Relaxed point defects in Bi2ZnO5 (Pbca)

Each is one defect in a periodic cell, named by the atoms that it adds and removes. Nearby atoms may have rearranged, and its site needn't be the most stable one. Unless it was free, the lattice is the bulk crystal's, which may come from another functional.

One interstitial Ag atom (AgBi32O80Zn16, charge +1), loosely relaxed in r2SCAN:
129
Lattice="-11.0477 0 0 -5.5238 0 10.0738 0 16.0292 0" pbc="T T T"
O -3.713 5.747 0.039
O -1.185 7.299 0.042
O -4.539 13.797 0.039
O -6.492 7.239 0.09
O -10.048 13.788 0.053
O -7.226 15.182 0.135
O -1.708 15.161 0.142
O -9.623 6.003 0.224
Ag -7.602 5.456 0.828
Bi -7.61 0.999 1.179
Bi -2.08 0.983 1.186
Zn -9.1 7.581 1.226
Bi -6.047 9.028 1.153
Bi -0.765 9.082 1.192
Bi -8.89 12.012 1.348
Bi -3.392 12.019 1.325
Bi -10.384 3.929 1.443
Bi -4.773 3.892 1.411
Zn -2.428 6.329 1.406
Zn -11.323 14.358 1.411
Zn -5.798 14.384 1.404
O -10.861 10.795 1.946
O -5.354 10.858 1.92
O -8.328 2.813 1.974
O -2.842 2.789 1.982
O -11.475 0.105 2.231
O -5.955 0.122 2.224
O -1.735 13.224 2.245
O -7.248 13.25 2.243
O -12.009 5.21 2.258
O -2.225 8.068 2.335
O -7.743 8.291 2.297
O -6.297 5.112 2.471
O -10.457 8.097 2.634
O -8.719 0.123 2.783
O -3.192 0.105 2.776
O -3.661 5.207 2.785
O -5.003 8.139 2.78
O -10.028 13.237 2.755
O -4.483 13.244 2.767
O -9.33 5.081 2.959
O -2.534 10.748 3.001
O -11.204 2.748 3.101
O -5.609 2.74 3.122
O -8.163 10.953 3.192
Zn -10.724 6.364 3.635
Zn -5.159 6.353 3.627
Zn -8.554 14.368 3.593
Zn -3.022 14.363 3.603
Bi -2.064 3.977 3.724
Bi -11.669 11.995 3.669
Bi -6.129 12.03 3.692
Bi -7.602 3.931 3.77
Bi -10.383 0.95 3.85
Bi -4.845 0.947 3.851
Bi -3.38 9.018 3.873
Bi -8.912 9.123 3.905
O -3.801 7.179 4.916
O -9.354 7.252 4.87
O -9.983 15.131 4.891
O -4.452 15.142 4.894
O -11.999 5.802 4.99
O -6.478 5.811 5.001
O -12.815 13.771 4.98
O -7.288 13.785 4.97
O -9.227 2.193 5.069
O -3.689 2.196 5.075
O -10.163 10.268 5.081
O -4.545 10.283 5.054
O -12.053 0.784 5.162
O -6.516 0.809 5.178
O -12.793 8.851 5.219
O -7.269 8.9 5.185
Bi -13.184 6.985 6.239
Bi -7.687 7.007 6.162
Bi -11.649 14.99 6.219
Bi -6.127 15.006 6.216
Bi -10.379 4.023 6.35
Bi -4.888 3.959 6.333
Zn -13.501 1.558 6.418
Zn -7.973 1.6 6.441
Zn -5.83 9.721 6.408
Bi -14.414 12.042 6.413
Bi -8.92 12.069 6.393
Zn -11.351 9.639 6.491
O -13.979 5.132 6.906
O -8.463 5.186 6.942
O -5.341 13.183 6.947
O -10.889 13.178 6.993
O -12.038 2.724 7.22
O -6.042 7.939 7.196
O -6.53 2.746 7.281
O -11.534 7.863 7.306
O -12.791 10.776 7.325
O -7.263 10.821 7.285
O -13.317 15.838 7.272
O -7.792 15.861 7.273
O -14.828 2.726 7.764
O -9.289 2.766 7.775
O -8.753 7.873 7.77
O -10.03 10.79 7.798
O -4.501 10.767 7.806
O -10.544 15.871 7.815
O -5.032 15.859 7.834
O -14.306 7.797 7.88
O -11.201 5.168 8.091
O -5.707 5.172 8.066
O -8.113 13.198 8.137
O -13.634 13.178 8.169
Zn -10.702 1.62 8.633
Bi -13.137 3.904 8.598
Zn -14.083 9.627 8.614
Zn -8.568 9.655 8.597
Zn -5.214 1.611 8.654
Bi -7.65 3.987 8.689
Bi -11.674 12.017 8.743
Bi -6.129 12.056 8.701
Bi -5.071 7.032 8.764
Bi -10.368 6.977 8.861
Bi -14.412 15.016 8.898
Bi -8.89 15.022 8.89
O -14.801 0.85 9.923
O -9.266 0.855 9.918
O -12.013 2.215 9.947
O -9.906 8.829 9.921
O -6.465 2.224 10.017
O -15.548 8.816 9.985
O -12.84 10.191 10.025
O -7.333 10.305 9.975

One interstitial Ag atom (AgBi32O80Zn16, charge +3), loosely relaxed in r2SCAN:
129
Lattice="-11.0477 0 0 -5.5238 0 10.0738 0 16.0292 0" pbc="T T T"
O -0.871 2.254 0.009
O -3.687 5.69 0.034
O -7.468 9.993 0.012
O -1.192 7.297 0.098
O -10.05 13.773 0.052
O -4.534 13.808 0.072
O -7.22 15.153 0.134
O -1.69 15.176 0.14
O -6.521 7.023 0.226
O -9.493 6.343 0.373
Zn -9.132 8.225 1.048
Bi -7.607 0.968 1.169
Bi -2.072 0.978 1.191
Bi -6.068 8.995 1.198
Bi -10.393 3.855 1.345
Ag -7.797 5.888 1.332
Bi -0.948 9.17 1.258
Bi -8.891 12.04 1.324
Bi -3.418 12.057 1.283
Bi -4.737 3.856 1.356
Zn -2.399 6.269 1.393
Zn -11.326 14.367 1.404
Zn -5.797 14.39 1.444
O -10.893 10.886 1.822
O -5.376 10.848 1.865
O -8.357 2.772 1.968
O -2.818 2.803 1.97
O -11.467 0.116 2.245
O -5.927 0.154 2.225
O -1.758 13.234 2.241
O -11.929 5.191 2.255
O -7.76 8.277 2.325
O -7.249 13.258 2.258
O -6.324 5.145 2.385
O -2.187 7.909 2.427
O -10.473 8.248 2.599
O -9.115 5.152 2.718
O -8.697 0.104 2.792
O -3.179 0.125 2.8
O -3.669 5.17 2.774
O -4.987 8.093 2.766
O -2.409 10.534 2.791
O -10.029 13.246 2.755
O -4.479 13.212 2.809
O -11.107 2.8 3.083
O -5.609 2.789 3.128
O -8.207 10.937 3.172
Zn -10.755 6.451 3.49
Zn -5.131 6.315 3.648
Bi -11.652 12.002 3.617
Zn -8.549 14.353 3.617
Zn -3.017 14.367 3.615
Bi -13.076 3.987 3.738
Bi -6.151 12.004 3.679
Bi -10.351 0.947 3.849
Bi -7.562 3.77 3.774
Bi -4.833 0.959 3.874
Bi -3.363 8.963 3.873
Bi -8.936 9.135 3.943
O -9.365 7.207 4.797
O -11.978 5.828 4.922
O -3.806 7.141 4.933
O -9.961 15.142 4.912
O -4.436 15.153 4.907
O -9.157 2.209 5.04
O -6.476 5.742 4.976
O -4.534 10.277 4.969
O -12.765 13.792 4.963
O -7.267 13.767 4.975
O -3.685 2.234 5.084
O -10.172 10.269 5.131
O -12.001 0.846 5.189
O -6.506 0.823 5.181
O -7.271 8.856 5.171
O -12.797 8.829 5.259
Bi -7.7 6.961 6.121
Bi -13.176 6.948 6.238
Bi -11.636 15.01 6.227
Bi -6.117 14.995 6.217
Zn -13.493 1.575 6.435
Bi -10.401 3.965 6.366
Bi -4.843 3.974 6.393
Zn -5.823 9.693 6.363
Bi -14.415 12.075 6.364
Bi -8.934 12.075 6.42
Zn -7.956 1.585 6.47
Zn -11.368 9.624 6.533
O -13.898 5.079 6.89
O -8.455 5.147 6.927
O -5.332 13.177 6.955
O -10.895 13.198 7.056
O -6.061 7.888 7.16
O -12.048 2.72 7.305
O -6.502 2.738 7.305
O -12.808 10.785 7.332
O -7.282 10.788 7.25
O -13.316 15.84 7.264
O -7.788 15.837 7.266
O -11.576 7.837 7.377
O -8.788 7.806 7.749
O -4.514 10.755 7.676
O -14.796 2.717 7.794
O -9.276 2.736 7.771
O -10.057 10.788 7.817
O -10.536 15.875 7.835
O -5.031 15.858 7.835
O -14.324 7.766 7.881
O -11.195 5.103 8.121
O -13.651 13.166 8.149
O -5.597 5.149 8.232
O -8.108 13.172 8.181
Zn -14.107 9.634 8.489
Zn -8.619 9.602 8.526
Zn -10.714 1.613 8.659
Zn -5.202 1.602 8.661
Bi -13.151 3.923 8.686
Bi -7.638 3.976 8.681
Bi -11.695 12.033 8.743
Bi -6.129 11.987 8.671
Bi -5.097 7.093 8.8
Bi -10.382 6.892 8.863
Bi -14.417 15.003 8.886
Bi -8.878 15.017 8.895
O -15.786 9.03 9.812
O -14.795 0.83 9.925
O -9.239 0.874 9.913
O -10.021 8.735 9.886
O -11.993 2.234 10
O -7.511 10.295 9.958

One interstitial Ag atom (AgBi32O80Zn16, charge -1), loosely relaxed in r2SCAN:
129
Lattice="-11.0477 0 0 -5.5238 0 10.0738 0 16.0292 0" pbc="T T T"
O -3.747 5.707 0.035
O -9.21 5.604 0.138
O -2.208 10.442 0.11
O -10.059 13.829 0.129
O -4.614 13.82 0.069
O -6.5 7.121 0.153
O -7.259 15.18 0.178
O -1.756 15.151 0.208
O -1.171 7.316 0.253
Ag -9.045 8.861 0.53
Bi -7.646 1.006 1.211
Bi -2.136 0.999 1.202
Bi -6.021 8.984 1.165
Bi -0.975 9.184 1.29
Bi -4.881 3.924 1.37
Bi -10.359 3.986 1.356
Zn -7.908 6.246 1.411
Zn -2.469 6.326 1.401
Bi -8.955 12.077 1.356
Bi -3.394 12.095 1.372
Zn -11.362 14.392 1.464
Zn -5.833 14.397 1.474
O -5.345 10.858 1.874
O -8.434 2.806 1.964
O -2.909 2.806 1.964
O -10.963 10.932 1.974
O -7.816 8.135 2.175
O -11.52 0.149 2.267
O -5.998 0.135 2.294
O -12.043 5.222 2.261
O -6.504 5.167 2.279
O -7.29 13.25 2.267
O -2.39 8.043 2.375
O -1.747 13.295 2.37
O -10.608 8.227 2.693
O -8.764 0.129 2.794
O -3.239 0.138 2.816
O -9.294 5.199 2.845
O -3.762 5.209 2.763
O -10.014 13.244 2.836
O -5.114 8.165 2.878
O -4.555 13.265 2.887
O -2.498 10.704 2.987
O -8.129 10.794 2.989
O -5.667 2.795 3.144
O -11.205 2.822 3.169
Zn -10.774 6.414 3.532
Zn -5.185 6.335 3.629
Bi -7.644 3.959 3.73
Bi -2.104 3.987 3.695
Bi -11.664 11.997 3.746
Bi -6.183 11.96 3.667
Zn -8.56 14.405 3.652
Zn -3.04 14.404 3.657
Bi -8.959 9.047 3.833
Bi -10.415 1.01 3.864
Bi -4.886 0.989 3.904
Bi -3.417 9.012 3.928
O -6.546 5.764 4.902
O -9.387 7.209 4.862
O -3.788 7.15 4.92
O -9.999 15.196 4.905
O -12.002 5.804 4.952
O -10.089 10.318 5.037
O -4.617 10.305 5.008
O -7.291 13.769 4.994
O -4.44 15.186 4.966
O -9.209 2.191 5.088
O -3.72 2.216 5.119
O -7.323 8.895 5.131
O -12.837 13.84 5.07
O -12.06 0.847 5.215
O -6.555 0.771 5.211
O -12.787 8.869 5.22
Bi -13.143 6.98 6.24
Bi -7.694 6.989 6.152
Bi -14.473 12.201 6.323
Bi -6.124 14.964 6.258
Bi -11.642 15.051 6.255
Bi -10.439 3.961 6.359
Bi -4.931 4.01 6.431
Zn -5.798 9.571 6.399
Zn -11.274 9.652 6.417
Zn -13.525 1.628 6.491
Zn -8.002 1.561 6.481
Bi -8.8 12.047 6.513
O -8.491 5.149 6.913
O -13.99 5.139 6.951
O -10.774 13.248 6.997
O -5.364 13.152 7.012
O -6.002 7.759 7.089
O -12.677 10.949 7.126
O -12.08 2.746 7.323
O -6.567 2.699 7.303
O -11.476 7.917 7.311
O -7.82 15.795 7.286
O -13.319 15.891 7.331
O -7.203 10.661 7.392
O -4.35 10.755 7.643
O -9.34 2.73 7.778
O -14.859 2.776 7.84
O -8.724 7.817 7.826
O -14.212 7.866 7.787
O -10.014 10.779 7.822
O -10.554 15.885 7.859
O -5.057 15.863 7.868
O -11.252 5.196 8.052
O -13.664 13.215 8.138
O -5.784 5.095 8.164
Zn -13.785 9.678 8.182
O -8.088 13.122 8.288
Zn -8.607 9.598 8.648
Zn -10.764 1.627 8.674
Zn -5.239 1.625 8.672
Bi -13.207 4.037 8.714
Bi -7.682 3.97 8.701
Bi -11.634 12.077 8.685
Bi -5.978 11.694 8.838
Bi -10.389 6.944 8.854
Bi -5.003 6.983 8.915
Bi -14.438 15.03 8.923
Bi -8.9 14.977 8.917
O -16.334 9.559 9.681
O -12.681 10.117 9.834
O -9.296 0.825 9.927
O -14.82 0.859 9.939
O -6.504 2.202 10.03
O -9.899 8.726 9.975
O -11.983 2.213 10.071

One interstitial Ag atom (AgBi32O80Zn16, atomic moments summing to 0.9 μB), loosely relaxed in r2SCAN:
129
Lattice="-11.0477 0 0 -5.5238 0 10.0738 0 16.0292 0" pbc="T T T"
O -6.21 2.392 0.029
O -4.547 13.713 0.028
O -9.256 5.806 0.081
O -3.715 5.809 0.067
O -10.003 13.912 0.099
O -6.557 7.173 0.188
O -1.034 7.177 0.168
O -7.147 15.219 0.207
O -1.801 15.155 0.182
Ag -10.351 0.851 0.672
Bi -2.29 0.993 1.173
Bi -11.684 9.032 1.199
Bi -6.16 9.031 1.209
Bi -7.337 1.133 1.268
Bi -4.905 4.055 1.34
Bi -10.423 4.075 1.358
Zn -7.99 6.392 1.447
Bi -8.926 12.037 1.362
Bi -3.398 11.955 1.385
Zn -11.406 14.333 1.421
Zn -5.799 14.314 1.409
Zn -2.48 6.397 1.458
O -8.433 2.904 1.89
O -2.953 2.868 1.896
O -10.885 10.847 1.933
O -5.375 10.833 1.974
O -11.596 0.154 2.266
O -12.076 5.271 2.284
O -6.547 5.265 2.315
O -7.816 8.168 2.273
O -2.305 8.175 2.261
O -7.283 13.241 2.277
O -1.764 13.208 2.263
O -5.934 16.015 2.369
O -8.732 0.236 2.724
O -3.787 5.241 2.846
O -9.327 5.251 2.8
O -10.582 8.161 2.792
O -5.055 8.159 2.814
O -4.516 13.226 2.784
O -10.044 13.276 2.781
O -3.218 0.16 2.875
O -5.838 2.644 2.928
O -11.204 2.844 3.061
O -8.144 10.859 3.119
O -2.601 10.832 3.151
Zn -10.777 6.401 3.645
Zn -5.256 6.393 3.646
Zn -3.091 14.37 3.628
Zn -8.555 14.46 3.568
Bi -7.688 3.983 3.673
Bi -2.127 3.986 3.68
Bi -11.669 11.999 3.696
Bi -6.177 12.011 3.706
Bi -10.404 1.048 3.878
Bi -4.898 0.986 3.918
Bi -8.931 9.041 3.856
Bi -3.4 9.018 3.885
O -9.337 7.196 4.897
O -3.819 7.172 4.935
O -12.811 13.785 4.933
O -9.96 15.222 4.881
O -3.726 2.3 5.024
O -12.029 5.779 5.01
O -6.524 5.825 5.03
O -7.319 13.835 4.97
O -4.475 15.176 4.956
O -9.253 2.297 5.1
O -10.122 10.242 5.079
O -4.564 10.244 5.118
O -12.058 0.861 5.173
O -12.784 8.831 5.206
O -7.297 8.9 5.223
O -6.532 0.855 5.259
Bi -13.196 6.995 6.248
Bi -7.693 7.046 6.245
Bi -11.643 15.001 6.167
Bi -4.895 4.168 6.337
Bi -6.153 14.997 6.267
Zn -13.538 1.626 6.405
Bi -14.416 12.036 6.414
Bi -8.889 12.012 6.379
Zn -8.029 1.642 6.451
Bi -10.471 4.059 6.466
Zn -11.339 9.631 6.471
Zn -5.811 9.651 6.488
O -10.835 13.182 6.945
O -13.973 5.18 7.009
O -8.536 5.252 7.011
O -5.35 13.16 6.966
O -6.618 2.915 7.172
O -13.333 15.847 7.159
O -12.106 2.728 7.328
O -11.518 7.844 7.292
O -6.015 7.885 7.314
O -12.78 10.767 7.31
O -7.24 10.792 7.338
O -7.778 15.941 7.36
O -14.937 2.79 7.679
O -9.31 2.8 7.834
O -10.003 10.776 7.795
O -4.481 10.803 7.839
O -10.584 15.867 7.802
O -14.282 7.872 7.852
O -8.778 7.886 7.861
O -5.029 15.864 7.902
O -5.68 5.218 8.134
O -13.576 13.201 8.141
O -8.071 13.215 8.081
O -11.271 5.154 8.246
Zn -5.451 1.682 8.286
Zn -10.74 1.622 8.618
Bi -13.275 3.882 8.74
Bi -7.682 4.077 8.7
Zn -14.098 9.653 8.675
Zn -8.581 9.655 8.678
Bi -11.649 12.022 8.706
Bi -6.13 12.045 8.722
Bi -10.441 7.003 8.916
Bi -4.899 7.027 8.911
Bi -8.942 14.976 8.873
Bi -14.271 15.068 8.887
O -14.167 1.19 9.604
O -6.653 2.137 9.856
O -15.548 8.869 9.942
O -10.041 8.869 9.938
O -9.453 0.742 9.968
O -12.849 10.248 10.048
O -7.331 10.251 10.048

One interstitial Ag atom (AgBi32O80Zn16, charge +2, atomic moments summing to 0.9 μB), loosely relaxed in r2SCAN:
129
Lattice="-11.0477 0 0 -5.5238 0 10.0738 0 16.0292 0" pbc="T T T"
O -3.686 5.704 0.026
O -1.216 7.324 0.064
O -10.05 13.775 0.052
O -4.539 13.803 0.056
O -7.22 15.162 0.133
O -1.699 15.164 0.142
O -6.478 7.101 0.167
O -9.558 6.203 0.277
Zn -9.153 7.998 1.085
Bi -7.6 0.976 1.181
Bi -2.071 0.976 1.192
Bi -6.056 8.998 1.165
Bi -0.903 9.143 1.241
Ag -7.767 5.807 1.27
Bi -8.889 12.017 1.329
Bi -3.411 12.036 1.29
Bi -10.38 3.881 1.375
Bi -4.745 3.859 1.38
Zn -2.4 6.28 1.391
Zn -11.326 14.353 1.408
Zn -5.795 14.38 1.43
O -10.877 10.847 1.876
O -5.363 10.843 1.889
O -8.347 2.776 1.984
O -2.829 2.778 1.994
O -11.474 0.097 2.248
O -5.938 0.125 2.234
O -11.959 5.182 2.248
O -7.248 13.247 2.248
O -1.751 13.218 2.24
O -7.754 8.277 2.302
O -6.282 5.091 2.442
O -2.201 7.942 2.407
O -10.475 8.18 2.61
O -8.708 0.099 2.783
O -3.183 0.103 2.788
O -9.212 5.1 2.832
O -3.652 5.173 2.781
O -4.999 8.102 2.77
O -2.435 10.575 2.824
O -10.028 13.231 2.757
O -4.477 13.212 2.797
O -5.604 2.746 3.12
O -11.146 2.766 3.071
O -8.189 10.936 3.169
Zn -10.717 6.386 3.535
Zn -5.133 6.318 3.643
Bi -11.657 11.989 3.637
Zn -8.552 14.351 3.607
Zn -3.015 14.355 3.608
Bi -13.087 3.976 3.734
Bi -6.142 12.003 3.682
Bi -10.359 0.946 3.847
Bi -7.569 3.807 3.785
Bi -4.826 0.948 3.867
Bi -3.375 8.973 3.871
Bi -8.933 9.125 3.92
O -9.364 7.225 4.827
O -11.982 5.823 4.945
O -3.804 7.15 4.93
O -9.97 15.136 4.905
O -4.439 15.142 4.905
O -9.177 2.203 5.041
O -6.479 5.768 4.99
O -4.535 10.288 4.986
O -12.782 13.788 4.974
O -7.275 13.773 4.974
O -3.687 2.216 5.093
O -10.172 10.274 5.099
O -12.01 0.839 5.189
O -6.506 0.815 5.177
O -12.803 8.845 5.243
O -7.275 8.876 5.165
Bi -7.697 6.979 6.133
Bi -13.175 6.969 6.243
Bi -11.643 15.012 6.225
Bi -6.121 15.003 6.215
Zn -13.489 1.59 6.444
Bi -10.408 3.989 6.367
Bi -4.856 3.976 6.38
Zn -5.828 9.712 6.364
Bi -14.409 12.071 6.383
Bi -8.93 12.086 6.405
Zn -7.962 1.593 6.456
Zn -11.361 9.633 6.506
O -13.923 5.11 6.915
O -8.476 5.166 6.934
O -10.892 13.202 7.038
O -5.332 13.187 6.951
O -6.058 7.922 7.159
O -12.054 2.736 7.306
O -6.513 2.743 7.289
O -11.552 7.854 7.347
O -12.801 10.787 7.324
O -7.273 10.813 7.252
O -13.319 15.849 7.268
O -7.793 15.848 7.267
O -4.509 10.765 7.715
O -14.809 2.744 7.806
O -9.286 2.746 7.768
O -8.77 7.841 7.751
O -10.046 10.794 7.799
O -10.542 15.881 7.831
O -5.034 15.863 7.838
O -14.325 7.794 7.872
O -11.201 5.136 8.113
O -5.676 5.173 8.14
O -13.644 13.176 8.155
O -8.109 13.186 8.161
Zn -14.099 9.638 8.537
Zn -8.597 9.633 8.548
Zn -10.714 1.621 8.658
Zn -5.203 1.612 8.663
Bi -13.149 3.95 8.686
Bi -7.646 3.983 8.68
Bi -11.687 12.027 8.738
Bi -6.123 12.016 8.678
Bi -5.105 7.08 8.776
Bi -10.366 6.932 8.866
Bi -14.416 15.012 8.892
Bi -8.886 15.023 8.894
O -14.792 0.837 9.93
O -9.247 0.867 9.918
O -9.955 8.783 9.899
O -15.718 8.976 9.871
O -11.99 2.235 10.004
O -7.443 10.317 9.957
O -6.422 2.239 10.061
O -12.917 10.082 10.051
